Crystal record: Hf2Ni8AgHg (P-4m2)

Hf2Ni8AgHg was derived from HfNi4Au (F-43m; itself a constructed crystal) by replacing Au by Hg, then making a 1 + 1 superlattice of Hg and Ag (110) planes.

We optimised the atoms and lattice with plane-wave r2SCAN in our DFT code, keeping the symmetry. For comparison we relaxed it with the hybrid HSE06 (our DFT code), PBEsol (our DFT code) and the machine-learned potential PET-OMat-S.

Computing times, on virtual CPUs of a shared AMD EPYC server
Method | k-points | One run
r2SCAN (our DFT code) | 7×7×5 | 1.7 min on 1 CPU
r2SCAN (VASP) | 7×7×5 | not given
PBEsol (our DFT code) | 7×7×5 | 59 s on 1 CPU
mBEEF (VASP) | 7×7×5 | not given
SCAN (VASP) | 7×7×5 | not given
HSE06 (our DFT code) | 7×7×5 | 62 s on 12 CPUs
PET-OMat-S | n/a | under 1 s on 1 CPU
One run is the wall time to compute the 12-atom cell from scratch, at fixed geometry with those k-points, plus any analysis of its bands, orbitals and charges, which differs between methods.

The properties listed below are for a state with no moment on Ni. HSE06 tends to make a metal's bands too wide and its moments too large, so a GGA is often nearer to measurement. The density of states is a broadened average over interpolated bands, and can be 20% or more from the value at the Fermi level itself. The k-mesh alone can make changes of about 3% in the density of states, so its trend here is hardly resolved.

The crystal is tetragonal (P-4m2). Its primitive cell in POSCAR format:
Hf2Ni8AgHg
1.0
0 4.7971 0
0 0 4.7971
6.7788 0 0
Ni Hf Ag Hg
8 2 1 1
Direct
0.7497 0 0.6235
0.2519 0.5 0.1256
0 0.2481 0.3744
0.5 0.7503 0.8765
0.2503 0 0.6235
0.7481 0.5 0.1256
0.5 0.2497 0.8765
0 0.7519 0.3744
0 0 0.0056
0.5 0.5 0.4944
0.5 0 0.25
0 0.5 0.75

Method | Formation energy (eV/atom) | Volume per atom (Å³) | Bulk modulus (GPa) | Density of states within 0.4 eV of E_F (states/eV per atom)
r2SCAN | −0.312 | 13.00 | n/a | 0.67
HSE06 | −0.253 | 13.04 | n/a | 0.45
PBEsol | −0.377 | 12.84 | n/a | 0.72
PET-OMat-S | −0.339 | 13.32 | 175 | n/a

It has no band gap in r2SCAN, and the states at the Fermi level are mainly Ni d. It has none in HSE06 either.

At 0 K, PET-OMat-S finds no imaginary vibration in a supercell of 48 atoms.